Relaxed structures: Fm-3m Pd(111) on Cmcm Al2TiO5(010)

11 cells of Pd(111) on 2 of Al2TiO5(010), with [2-31] along [100]; the film is strained by +0.5% and −4.8% in the plane and +2.3% along its normal. The learned potential PET-MAD placed the film on the substrate, for up to three pairs of terminations. DFT then relaxed up to 6 Å on each side of the interface, with the rest of the substrate held and the rest of the film rigid, and the same atoms of each slab alone.

The interface (Al32O80Pd66Ti16), relaxed in r2SCAN+rVV10:
194
Lattice="7.1802 0 0 0 9.6411 0 0 0 44.8" pbc="T T F"
O 3.589 0.972 6.862
O 7.179 0.972 6.862
O 3.586 3.851 6.859
O 7.177 3.851 6.859
Ti 3.589 2.413 7.884
Ti 7.179 2.413 7.884
Al 3.589 5.256 7.936
Al 7.179 5.256 7.936
Al 0 9.207 7.94
Al 3.59 9.207 7.94
O 1.794 5.519 8.13
O 5.384 5.519 8.13
O 1.795 8.951 8.134
O 5.385 8.951 8.134
O 3.589 7.234 8.585
O 7.179 7.234 8.585
O 1.794 2.412 8.821
O 5.384 2.412 8.821
O 3.589 0.617 9.446
O 7.179 0.617 9.446
O 3.589 4.205 9.443
O 7.179 4.205 9.443
Ti 1.795 7.231 9.404
Ti 5.385 7.231 9.404
Al 1.793 0.648 9.816
Al 5.384 0.648 9.816
Al 1.793 4.171 9.815
Al 5.383 4.171 9.815
O 1.794 5.931 10.677
O 5.384 5.931 10.677
O 1.793 8.529 10.678
O 5.383 8.529 10.678
O 1.794 3.681 11.55
O 5.384 3.681 11.55
O 1.794 1.138 11.551
O 5.384 1.138 11.551
Al 1.795 5.361 12.425
Al 5.385 5.361 12.425
Al 1.795 9.101 12.425
Al 5.385 9.101 12.425
Ti 1.795 2.41 12.841
Ti 5.385 2.41 12.841
O 0 5.46 12.861
O 3.59 5.46 12.861
O 0 9.002 12.861
O 3.59 9.002 12.861
O 1.795 7.231 13.303
O 5.385 7.231 13.303
O 0 2.41 13.591
O 3.59 2.41 13.591
O 1.795 0.639 14.032
O 5.385 0.639 14.032
O 1.795 4.182 14.032
O 5.385 4.182 14.032
Ti 0 7.231 14.053
Ti 3.59 7.231 14.053
Al 0 0.54 14.469
Al 3.59 0.54 14.469
Al 0 4.28 14.469
Al 3.59 4.28 14.469
O 0 5.948 15.363
O 3.59 5.948 15.363
O 0 8.514 15.363
O 3.59 8.514 15.363
O 0 1.127 16.194
O 3.59 1.127 16.194
O 0 3.693 16.194
O 3.59 3.693 16.194
Al 0 5.361 17.088
Al 3.59 5.361 17.088
Al 0 9.101 17.088
Al 3.59 9.101 17.088
Ti 0 2.41 17.504
Ti 3.59 2.41 17.504
O 1.795 5.46 17.525
O 5.385 5.46 17.525
O 1.795 9.002 17.525
O 5.385 9.002 17.525
O 0 7.231 17.967
O 3.59 7.231 17.967
O 1.795 2.41 18.254
O 5.385 2.41 18.254
O 0 0.639 18.696
O 3.59 0.639 18.696
O 0 4.182 18.696
O 3.59 4.182 18.696
Ti 1.795 7.231 18.717
Ti 5.385 7.231 18.717
Al 1.795 0.54 19.133
Al 5.385 0.54 19.133
Al 1.795 4.28 19.133
Al 5.385 4.28 19.133
O 1.801 5.949 20.022
O 5.384 5.95 20.019
O 1.792 8.511 20.022
O 5.384 8.511 20.02
O 1.793 1.124 20.868
O 5.388 1.124 20.87
O 1.8 3.691 20.865
O 5.38 3.695 20.871
Al 1.798 5.374 21.749
Al 5.39 5.382 21.744
Al 5.379 9.078 21.746
Al 1.795 9.08 21.75
Ti 1.796 2.408 22.162
Ti 5.385 2.408 22.167
O 0 5.407 22.166
O 3.597 5.42 22.185
O 3.589 9.048 22.174
O 7.175 9.032 22.178
O 1.799 7.226 22.62
O 5.382 7.224 22.612
O 0.004 2.411 22.926
O 3.587 2.407 22.929
O 1.779 0.66 23.403
O 5.383 0.685 23.412
O 5.389 4.131 23.422
O 1.812 4.153 23.394
Ti 3.592 7.24 23.419
Ti 7.179 7.208 23.4
Al 7.168 0.513 23.79
Al 3.579 0.572 23.803
Al 0.015 4.241 23.798
Al 3.601 4.301 23.784
O 0.024 5.861 24.621
O 7.121 8.537 24.639
O 3.588 8.594 24.631
O 3.62 5.905 24.669
Pd 3.191 1.95 26.196
Pd 0.542 2.863 26.178
Pd 5.779 1.139 26.398
Pd 5.128 3.705 26.421
Pd 1.213 0.299 26.538
Pd 2.531 4.538 26.532
Pd 7.13 5.436 26.622
Pd 4.511 6.328 26.623
Pd 6.459 8.17 26.627
Pd 3.816 9.001 26.637
Pd 1.869 7.24 26.722
Pd 0.088 1.361 28.739
Pd 4.651 2.215 28.714
Pd 2.051 3.069 28.702
Pd 2.729 0.481 28.81
Pd 6.641 3.954 28.758
Pd 4.041 4.816 28.848
Pd 6.005 6.613 28.83
Pd 5.346 9.25 28.828
Pd 1.448 5.706 28.896
Pd 3.413 7.467 28.925
Pd 0.797 8.379 28.905
Pd 1.637 1.596 31.047
Pd 6.207 2.465 31.049
Pd 4.258 0.721 31.075
Pd 3.6 3.33 31.071
Pd 0.992 4.2 31.081
Pd 5.572 5.087 31.092
Pd 2.957 5.962 31.145
Pd 0.341 6.848 31.123
Pd 4.927 7.728 31.123
Pd 2.306 8.611 31.139
Pd 6.868 9.495 31.102
Pd 1.224 0.082 33.378
Pd 5.793 0.959 33.378
Pd 3.182 1.835 33.378
Pd 0.571 2.712 33.378
Pd 5.14 3.588 33.378
Pd 2.529 4.465 33.378
Pd 7.099 5.341 33.378
Pd 4.488 6.217 33.378
Pd 1.877 7.094 33.378
Pd 6.446 7.97 33.378
Pd 3.835 8.847 33.378
Pd 2.768 0.297 35.65
Pd 0.157 1.173 35.65
Pd 4.726 2.05 35.65
Pd 2.115 2.926 35.65
Pd 6.684 3.803 35.65
Pd 4.073 4.679 35.65
Pd 1.462 5.556 35.65
Pd 6.032 6.432 35.65
Pd 3.421 7.309 35.65
Pd 0.81 8.185 35.65
Pd 5.379 9.062 35.65
Pd 4.322 0.499 37.953
Pd 1.711 1.375 37.953
Pd 6.28 2.252 37.953
Pd 3.669 3.128 37.953
Pd 1.058 4.005 37.953
Pd 5.628 4.881 37.953
Pd 3.017 5.757 37.953
Pd 0.406 6.634 37.953
Pd 4.975 7.51 37.953
Pd 2.364 8.387 37.953
Pd 6.933 9.263 37.953

The strained slab of Fm-3m Pd(111) alone (Pd66), relaxed in r2SCAN+rVV10:
66
Lattice="7.1802 0 0 0 9.6411 0 0 0 25.6" pbc="T T F"
Pd 1.185 0.248 7.096
Pd 5.755 1.125 7.096
Pd 3.143 2.001 7.095
Pd 0.533 2.878 7.095
Pd 5.102 3.754 7.095
Pd 2.491 4.631 7.095
Pd 7.059 5.507 7.093
Pd 4.449 6.383 7.095
Pd 1.838 7.26 7.095
Pd 6.407 8.136 7.094
Pd 3.796 9.013 7.094
Pd 2.726 0.449 9.384
Pd 0.115 1.326 9.384
Pd 4.684 2.203 9.385
Pd 2.073 3.079 9.384
Pd 6.642 3.955 9.383
Pd 4.031 4.832 9.383
Pd 1.42 5.708 9.383
Pd 5.989 6.585 9.383
Pd 3.378 7.461 9.383
Pd 0.767 8.338 9.384
Pd 5.337 9.214 9.383
Pd 4.263 0.684 11.659
Pd 1.652 1.561 11.659
Pd 6.221 2.438 11.659
Pd 3.61 3.314 11.659
Pd 0.999 4.19 11.658
Pd 5.568 5.067 11.658
Pd 2.957 5.943 11.658
Pd 0.346 6.82 11.658
Pd 4.915 7.696 11.658
Pd 2.304 8.573 11.658
Pd 6.874 9.449 11.659
Pd 1.232 0.03 13.938
Pd 5.802 0.906 13.938
Pd 3.191 1.783 13.938
Pd 0.58 2.659 13.938
Pd 5.149 3.536 13.938
Pd 2.538 4.412 13.938
Pd 7.107 5.289 13.938
Pd 4.496 6.165 13.938
Pd 1.885 7.042 13.938
Pd 6.454 7.918 13.938
Pd 3.843 8.794 13.938
Pd 2.776 0.245 16.21
Pd 0.165 1.121 16.21
Pd 4.735 1.998 16.21
Pd 2.124 2.874 16.21
Pd 6.693 3.75 16.21
Pd 4.082 4.627 16.21
Pd 1.471 5.503 16.21
Pd 6.04 6.38 16.21
Pd 3.429 7.256 16.21
Pd 0.818 8.133 16.21
Pd 5.387 9.009 16.21
Pd 4.33 0.446 18.513
Pd 1.719 1.323 18.513
Pd 6.289 2.199 18.513
Pd 3.678 3.076 18.513
Pd 1.067 3.952 18.513
Pd 5.636 4.829 18.513
Pd 3.025 5.705 18.513
Pd 0.414 6.582 18.513
Pd 4.983 7.458 18.513
Pd 2.372 8.334 18.513
Pd 6.941 9.211 18.513
